Relaxed crystal structures

Cr2S2IBr (Pmm2), relaxed in r2SCAN+rVV10:
{"group": "Pmm2", "cell": {"a": 3.609, "b": 4.728, "c": 8.406}, "sites": [["Cr", "1a", 0, 0, 0], ["Cr", "1d", 0.5, 0.5, 0.2385], ["S", "1b", 0, 0.5, 0.05], ["S", "1c", 0.5, 0, 0.1888], ["I", "1b", 0, 0.5, 0.4758], ["Br", "1c", 0.5, 0, 0.7901]]}

Cr5S3Cl4 (P1), relaxed in r2SCAN+rVV10:
{"group": "P1", "cell": {"a": 3.507, "b": 3.547, "c": 20.619, "alpha": 93.89, "beta": 88.89, "gamma": 115.63}, "sites": [["Cr", "1a", 0, 0, 0], ["Cr", "1a", 0.8568, 0.8793, 0.1432], ["Cr", "1a", 0.71, 0.7566, 0.2911], ["Cr", "1a", 0.6033, 0.7554, 0.5734], ["Cr", "1a", 0.4371, 0.6325, 0.7174], ["S", "1a", 0.6027, 0.2493, 0.0724], ["S", "1a", 0.1204, 0.5234, 0.2153], ["S", "1a", 0.2074, 0.0094, 0.6453], ["Cl", "1a", 0.3734, 0.6951, 0.9317], ["Cl", "1a", 0.3365, 0.0601, 0.3592], ["Cl", "1a", -0.0222, 0.4517, 0.505], ["Cl", "1a", 0.7213, 0.2862, 0.7857]]}

ArCr2CCl2 (P-3m1), relaxed in r2SCAN+rVV10:
{"group": "P-3m1", "cell": {"a": 3.21, "c": 11.438}, "sites": [["C", "1a", 0, 0, 0], ["Cr", "2d", "1/3", "2/3", 0.0878], ["Cl", "2d", "2/3", "1/3", 0.2264], ["Ar", "1b", 0, 0, 0.5]]}

ArCr2CF2 (P-3m1), relaxed in r2SCAN+rVV10:
{"group": "P-3m1", "cell": {"a": 3.063, "c": 9.808}, "sites": [["C", "1a", 0, 0, 0], ["Cr", "2d", "1/3", "2/3", 0.1082], ["F", "2d", "2/3", "1/3", 0.2238], ["Ar", "1b", 0, 0, 0.5]]}

ArCr2CBr2 (P-3m1), relaxed in r2SCAN+rVV10:
{"group": "P-3m1", "cell": {"a": 3.296, "c": 11.906}, "sites": [["C", "1a", 0, 0, 0], ["Cr", "2d", "1/3", "2/3", 0.0823], ["Br", "2d", "2/3", "1/3", 0.2274], ["Ar", "1b", 0, 0, 0.5]]}
